Relaxed structures: Pn-3m SiC2N4(110) on Fm-3m Li2S(110)

1 cell of SiC2N4(110) on 3 of Li2S(110), with [001] along [1-1-2]; the film is strained by +4.4% and +4.4% in the plane and −7.3% along its normal. The learned potential PET-MAD placed the film on the substrate, for up to three pairs of terminations. DFT then relaxed up to 6 Å on each side of the interface, with the rest of the substrate held and the rest of the film rigid, and the same atoms of each slab alone.

The interface (16 C, 54 Li, 32 N, 27 S and 8 Si atoms), relaxed in r2SCAN+rVV10:
137
Lattice="4.0021 5.6598 0 -8.0042 5.6598 0 0 0 46.08" pbc="T T F"
Li -6.001 4.395 6.942
Li -1.998 4.395 6.942
Li 2.004 4.395 6.942
S -8 5.66 6.878
S -3.998 5.66 6.878
S 0.004 5.66 6.878
Li -6.001 6.924 6.948
Li -1.999 6.924 6.948
Li 2.003 6.924 6.948
Li 0 1.399 8.85
S -2 2.831 8.808
S 2.002 2.831 8.808
Li -4.002 7.059 8.85
Li 0 7.059 8.85
S -2 8.49 8.808
Li -4.002 4.262 8.851
Li 0 4.262 8.851
Li -4.002 9.922 8.851
Li -6.001 4.248 10.838
Li -1.999 4.248 10.838
Li 2.003 4.248 10.838
Li -6.003 7.073 10.839
Li -2.001 7.073 10.839
Li 2.001 7.073 10.839
S 0.001 0 10.856
S -4.001 5.66 10.856
S 0.001 5.66 10.856
Li 0 1.415 12.83
S -2.001 2.83 12.83
S 2.001 2.83 12.83
Li -4.002 4.245 12.83
Li 0 4.245 12.83
Li -4.002 7.075 12.83
Li 0 7.075 12.83
S -2.001 8.49 12.83
Li -4.002 9.905 12.83
S 0 0 14.831
Li -2.001 1.415 14.831
Li -6.003 4.245 14.831
Li -2.001 4.245 14.831
Li 2.001 4.245 14.831
S -4.002 5.66 14.831
S 0 5.66 14.831
Li -6.003 7.075 14.831
Li -2.001 7.075 14.831
Li 0 1.415 16.832
S -2.001 2.83 16.832
S 2.001 2.83 16.832
Li -4.002 4.245 16.832
Li 0 4.245 16.832
Li -4.002 7.075 16.832
Li 0 7.075 16.832
S -2.001 8.49 16.832
Li -4.002 9.905 16.832
Li -1.969 1.414 18.818
Li -1.934 4.248 18.83
Li 2.028 4.231 18.835
S -7.982 5.645 18.799
S 0.038 5.664 18.8
Li -5.989 7.066 18.835
Li -1.942 7.064 18.849
Li -6.006 4.247 18.874
S -3.967 5.654 18.905
Li 0.063 1.42 20.776
S -1.931 2.869 20.786
Li -3.902 4.134 20.808
Li 0.096 7.024 20.812
Li -3.961 7.199 20.771
S -5.931 8.454 20.828
Li 0.128 4.252 20.878
Li -4.064 9.968 20.885
S -1.939 8.491 20.956
Li -1.942 1.464 22.683
S -7.877 5.725 22.718
S 0.102 5.668 22.732
Li -6.045 4.385 22.817
Li -1.777 6.937 22.825
Li -6.11 7.178 22.826
Li -1.668 4.146 23.049
S -3.951 5.696 23.23
Li 2.161 4.788 23.64
N -1.906 2.811 24.366
C -1.882 1.744 24.885
N 2.196 6.21 25.248
Si -3.83 5.761 25.359
N 2.111 3.586 25.694
N -2.217 5.926 25.84
C -5.26 8.212 25.807
N -4.65 7.178 25.854
N -4.58 4.432 26.097
C -1.124 5.493 26.141
Si 1.642 5.109 26.348
N -0.047 5.109 26.516
C -4.784 3.727 27.066
N 2.446 5.406 27.838
C -0.742 0.647 27.954
N -1.007 8.638 27.979
N 0.084 1.529 28.055
Si 0.617 2.449 29.386
N -0.054 4.01 29.384
C -0.462 5.147 29.387
N -0.881 6.282 29.39
N -3.257 7.896 29.387
Si -1.538 7.85 29.391
C -4.465 7.984 29.391
N -5.667 8.063 29.398
N -0.02 1.669 30.74
N -0.923 8.642 30.748
C -0.478 0.912 31.559
C -4.468 3.738 31.562
N -3.994 4.5 32.369
N 3.086 5.805 32.383
Si 2.464 5.021 33.742
N 0.745 5.066 33.739
C -0.463 5.154 33.743
Si -3.385 5.279 33.737
N -4.056 6.84 33.736
C -4.464 7.977 33.739
N -4.883 9.112 33.741
N -1.665 5.233 33.75
N -4.022 4.499 35.092
N 3.079 5.812 35.099
C -4.065 3.356 35.511
C -0.077 0.632 35.793
N -0.142 7.878 35.924
N 0.762 1.121 36.526
Si -6.076 7.801 37.083
N 0.048 5.541 37.383
N -4.606 7.232 37.375
C 0.734 4.592 37.519
N -2.203 7.074 37.476
C -3.376 7.174 37.466
Si -0.497 7.187 37.457
N 1.479 3.609 37.621
N 0.218 7.952 38.727
C -3.771 3.563 38.903
N -3.706 4.731 39.11

The strained slab of Pn-3m SiC2N4(110) alone (16 C, 32 N and 8 Si atoms), relaxed in r2SCAN+rVV10:
56
Lattice="4.0021 5.6598 0 -8.0042 5.6598 0 0 0 28" pbc="T T F"
N 1.598 6.911 6.84
C -2.825 2.446 7.063
N -3.192 3.557 7.239
N 2.122 4.136 7.348
C -5.332 8.749 7.484
N -4.751 7.673 7.58
Si 1.457 5.651 7.883
Si -3.997 6.33 8.126
C -1.291 5.806 8.216
N -2.377 6.377 8.193
N -0.208 5.317 8.288
N -4.966 5.323 8.986
N 2.253 5.903 9.395
C -4.997 4.223 9.516
C -0.881 1.013 9.735
N 0.025 1.741 10.078
N -1.118 8.829 10.061
Si 0.511 2.597 11.446
N -0.161 4.157 11.444
C -0.568 5.295 11.447
N -3.363 8.044 11.447
N -0.987 6.429 11.45
Si -1.645 7.998 11.451
C -4.571 8.131 11.452
N -5.773 8.21 11.459
N -0.127 1.817 12.801
N -1.03 8.789 12.808
C -0.584 1.059 13.62
C -4.575 3.885 13.622
N -4.1 4.647 14.43
N 2.979 5.952 14.444
N 0.639 5.214 15.799
Si 2.357 5.168 15.803
C -0.569 5.301 15.804
Si -3.491 5.427 15.798
N -1.771 5.38 15.811
N -4.163 6.987 15.796
C -4.57 8.124 15.799
N -4.989 9.259 15.802
N -4.129 4.647 17.152
N 2.972 5.959 17.16
C -4.172 3.504 17.571
C -0.183 0.779 17.853
N -0.248 8.025 17.984
N 0.656 1.268 18.586
Si -6.183 7.949 19.143
N -0.058 5.689 19.444
N -4.713 7.38 19.436
N -2.309 7.221 19.536
C -3.483 7.322 19.526
Si -0.604 7.335 19.517
C 0.628 4.74 19.579
N 1.372 3.756 19.682
N 0.111 8.099 20.787
C -3.877 3.711 20.963
N -3.813 4.878 21.171
